Relaxed structures: P63/mmc LaSeF(10-10) on C2/m Ga2O3(100)

2 cells of LaSeF(10-10) on 4 of Ga2O3(100), with [1-210] along [021]; the film is strained by +3.9% and −1.4% in the plane and −0.4% along its normal. The learned potential PET-MAD placed the film on the substrate, for up to three pairs of terminations. DFT then relaxed up to 6 Å on each side of the interface, with the rest of the substrate held and the rest of the film rigid, and the same atoms of each slab alone.

The interface (20 F, 64 Ga, 20 La, 96 O and 20 Se atoms), relaxed in r2SCAN+rVV10:
220
Lattice="6.0793 5.807 0 -6.0793 5.807 0 0 0 56" pbc="T T F"
O -4.56 4.522 6.689
O -1.52 4.522 6.689
O 1.52 4.522 6.689
O 4.559 4.522 6.689
O -4.562 7.026 6.671
O -1.522 7.026 6.671
O 1.518 7.026 6.671
O 4.557 7.026 6.671
Ga -3.042 5.777 6.948
Ga -0.002 5.777 6.948
Ga 3.038 5.777 6.948
Ga -0.002 11.584 6.948
Ga -1.52 2.866 7.548
Ga 1.519 2.866 7.548
Ga -1.52 8.673 7.548
Ga 1.519 8.673 7.548
O 0 2.854 8.61
O -3.04 8.661 8.61
O 0 8.661 8.61
O 3.039 8.661 8.61
O -3.04 5.8 8.838
O 0 5.8 8.838
O 3.04 5.8 8.838
O 0 11.607 8.838
Ga -4.559 5.769 9.853
Ga -1.52 5.769 9.853
Ga 1.52 5.769 9.853
Ga 4.559 5.769 9.853
Ga -3.042 2.958 10.559
Ga -0.002 2.958 10.559
Ga 3.038 2.958 10.559
Ga -0.002 8.765 10.559
O -1.522 4.153 10.694
O 1.518 4.153 10.694
O -1.522 9.96 10.694
O 1.518 9.96 10.694
O -1.521 1.573 10.764
O 1.519 1.573 10.764
O -1.521 7.38 10.764
O 1.519 7.38 10.764
O 0 2.749 12.582
O -3.04 8.556 12.582
O 0 8.556 12.582
O 3.04 8.556 12.582
O 0 0.141 12.671
O -3.04 5.948 12.671
O 0 5.948 12.671
O 3.04 5.948 12.671
Ga -4.559 7.16 12.75
Ga -1.52 7.16 12.75
Ga 1.52 7.16 12.75
Ga 4.559 7.16 12.75
Ga -3.04 4.341 13.558
Ga 0 4.341 13.558
Ga 3.04 4.341 13.558
Ga 0 10.148 13.558
O -1.52 4.299 14.597
O 1.52 4.299 14.597
O -1.52 10.106 14.597
O 1.52 10.106 14.597
O -1.52 1.485 14.681
O 1.52 1.485 14.681
O -1.52 7.292 14.681
O 1.52 7.292 14.681
Ga 0 1.442 15.72
Ga -3.04 7.249 15.72
Ga 0 7.249 15.72
Ga 3.04 7.249 15.72
Ga -4.559 4.431 16.527
Ga -1.52 4.431 16.527
Ga 1.52 4.431 16.527
Ga 4.559 4.431 16.527
O -3.04 5.643 16.607
O 0 5.643 16.607
O 3.04 5.643 16.607
O 0 11.45 16.607
O -3.04 3.035 16.695
O 0 3.035 16.695
O 3.04 3.035 16.695
O 0 8.842 16.695
O -1.52 4.206 18.524
O 1.52 4.206 18.524
O -1.52 10.013 18.524
O 1.52 10.013 18.524
O -1.52 1.599 18.612
O 1.52 1.599 18.612
O -1.52 7.405 18.612
O 1.52 7.405 18.612
Ga 0 2.811 18.692
Ga -3.04 8.618 18.692
Ga 0 8.618 18.692
Ga 3.04 8.618 18.692
Ga -4.559 5.799 19.5
Ga -1.52 5.799 19.5
Ga 1.52 5.799 19.5
Ga 4.559 5.799 19.5
O -3.04 5.756 20.538
O 0 5.756 20.538
O 3.04 5.756 20.538
O 0 11.563 20.538
O -3.04 2.943 20.622
O 0 2.943 20.622
O 3.04 2.943 20.622
O 0 8.749 20.622
Ga -1.52 2.9 21.661
Ga 1.52 2.9 21.661
Ga -1.52 8.707 21.661
Ga 1.52 8.707 21.661
Ga 0 0.081 22.469
Ga -3.04 5.888 22.469
Ga 0 5.888 22.469
Ga 3.04 5.888 22.469
O -4.559 7.1 22.549
O -1.52 7.1 22.549
O 1.52 7.1 22.549
O 4.559 7.1 22.549
O -4.559 4.492 22.637
O -1.52 4.492 22.637
O 1.52 4.492 22.637
O 4.559 4.492 22.637
O -3.039 3.094 24.518
O -0.003 3.089 24.528
O 3.049 3.079 24.536
O -3.035 5.671 24.461
O -0.006 5.671 24.46
O 3.043 5.665 24.455
O -0.001 8.886 24.533
O 0.001 11.466 24.453
Ga 1.523 4.278 24.638
Ga -1.522 4.29 24.653
Ga -1.514 10.086 24.652
Ga 1.519 10.088 24.651
Ga -0.002 1.468 25.355
Ga -3.021 7.277 25.39
Ga -0.013 7.275 25.388
Ga 3.044 7.284 25.353
O -4.562 7.223 26.372
O -1.516 7.248 26.436
O 4.56 7.244 26.371
O 1.526 7.269 26.372
O -4.556 4.383 26.601
O -1.543 4.398 26.604
O 1.521 4.389 26.566
O -1.495 10.176 26.605
Ga 0.003 4.385 27.626
Ga 3.039 4.364 27.628
Ga -3.057 4.354 27.68
Ga 0.022 10.199 27.675
Ga 1.483 1.504 28.246
Ga 1.561 7.228 28.248
Ga -1.517 1.462 28.27
Ga -1.515 7.275 28.353
O -0.011 0.243 28.517
O -0.015 2.748 28.502
O 0.049 6.028 28.474
O 3.06 5.991 28.525
O -3.087 8.517 28.452
O 3.058 8.491 28.497
O -3.057 5.977 28.626
O 0.031 8.571 28.61
F -4.536 4.372 30.177
F -1.511 7.296 30.285
La -3.041 5.76 31.377
La 0.051 8.831 31.382
Se 0.082 0.135 32.468
Se -2.991 2.9 32.475
Se 3.106 3.02 32.506
Se 0.063 5.835 32.495
La 0.081 2.987 33.71
F -2.984 5.855 33.74
La 3.098 5.871 33.713
F 0.069 8.797 33.744
F -1.446 1.523 34.914
La -4.494 4.423 34.942
F 1.586 4.43 34.938
La -1.456 7.327 34.912
Se 1.584 1.531 36.131
Se -1.445 4.419 36.13
Se 4.625 4.437 36.133
Se 1.599 7.326 36.131
La -1.445 1.526 37.348
F -4.489 4.429 37.343
La 1.595 4.429 37.348
F -1.449 7.333 37.343
F 0.071 2.982 38.556
La -2.967 5.881 38.551
F 3.111 5.885 38.556
La 0.073 8.784 38.551
Se 0.077 0.074 39.764
Se -2.963 2.978 39.763
Se 3.116 2.978 39.764
Se 0.076 5.881 39.763
La 0.075 2.977 40.975
F -2.969 5.881 40.969
La 3.115 5.881 40.975
F 0.071 8.785 40.969
F -1.449 1.53 42.182
La -4.487 4.429 42.177
F 1.591 4.433 42.182
La -1.447 7.333 42.177
Se -1.455 4.435 43.386
Se -4.481 7.326 43.387
Se 1.585 7.339 43.386
Se -1.441 10.229 43.387
La -1.446 1.532 44.606
F -4.492 4.434 44.591
La 1.594 4.436 44.606
F -1.452 7.337 44.591
F 0.076 2.98 45.802
La -2.974 5.884 45.822
F 3.116 5.884 45.802
La 0.065 8.788 45.822
Se -2.941 3.026 46.998
Se -6.027 5.846 46.999
Se 0.099 5.93 46.998
Se -2.988 8.749 46.999
La 0.066 2.977 48.157
La 3.106 5.88 48.157
F -1.456 1.526 49.36
F 1.583 4.429 49.36

The strained slab of P63/mmc LaSeF(10-10) alone (20 F, 20 La and 20 Se atoms), relaxed in r2SCAN+rVV10:
60
Lattice="6.0793 5.807 0 -6.0793 5.807 0 0 0 33.6" pbc="T T F"
F -4.462 4.451 7.202
F -1.422 7.354 7.202
La -2.941 5.905 8.414
La 0.099 8.808 8.414
Se 0.121 0.147 9.54
Se -2.953 2.958 9.54
Se 3.161 3.05 9.54
Se 0.087 5.861 9.54
La 0.105 3.005 10.762
F -2.936 5.906 10.756
La 3.145 5.908 10.762
F 0.103 8.81 10.756
F -1.416 1.554 11.967
La -4.456 4.455 11.962
F 1.623 4.457 11.967
La -1.416 7.358 11.962
Se 1.619 1.558 13.166
Se -1.411 4.449 13.164
Se 4.658 4.461 13.166
Se 1.629 7.352 13.164
La -1.413 1.552 14.386
F -4.456 4.455 14.38
La 1.627 4.455 14.386
F -1.417 7.359 14.38
F 0.103 3.008 15.593
La -2.934 5.907 15.588
F 3.143 5.911 15.593
La 0.105 8.81 15.588
Se -2.931 3.004 16.8
Se -5.97 5.907 16.801
Se 0.109 5.907 16.8
Se -2.931 8.811 16.801
La 0.107 3.003 18.012
F -2.937 5.907 18.007
La 3.147 5.907 18.012
F 0.103 8.811 18.007
F -1.417 1.556 19.22
La -4.454 4.455 19.215
F 1.623 4.459 19.22
La -1.415 7.359 19.215
Se -1.423 4.461 20.423
Se -4.448 7.352 20.425
Se 1.617 7.365 20.423
Se -1.409 10.255 20.425
La -1.413 1.558 21.643
F -4.46 4.46 21.628
La 1.627 4.462 21.643
F -1.42 7.363 21.628
F 0.109 3.006 22.84
F 3.148 5.91 22.84
La -2.942 5.91 22.86
La 0.098 8.814 22.86
Se -2.909 3.052 24.035
Se -5.995 5.872 24.037
Se 0.131 5.956 24.035
Se -2.955 8.776 24.037
La 0.098 3.003 25.194
La 3.138 5.906 25.194
F -1.424 1.552 26.397
F 1.616 4.455 26.397
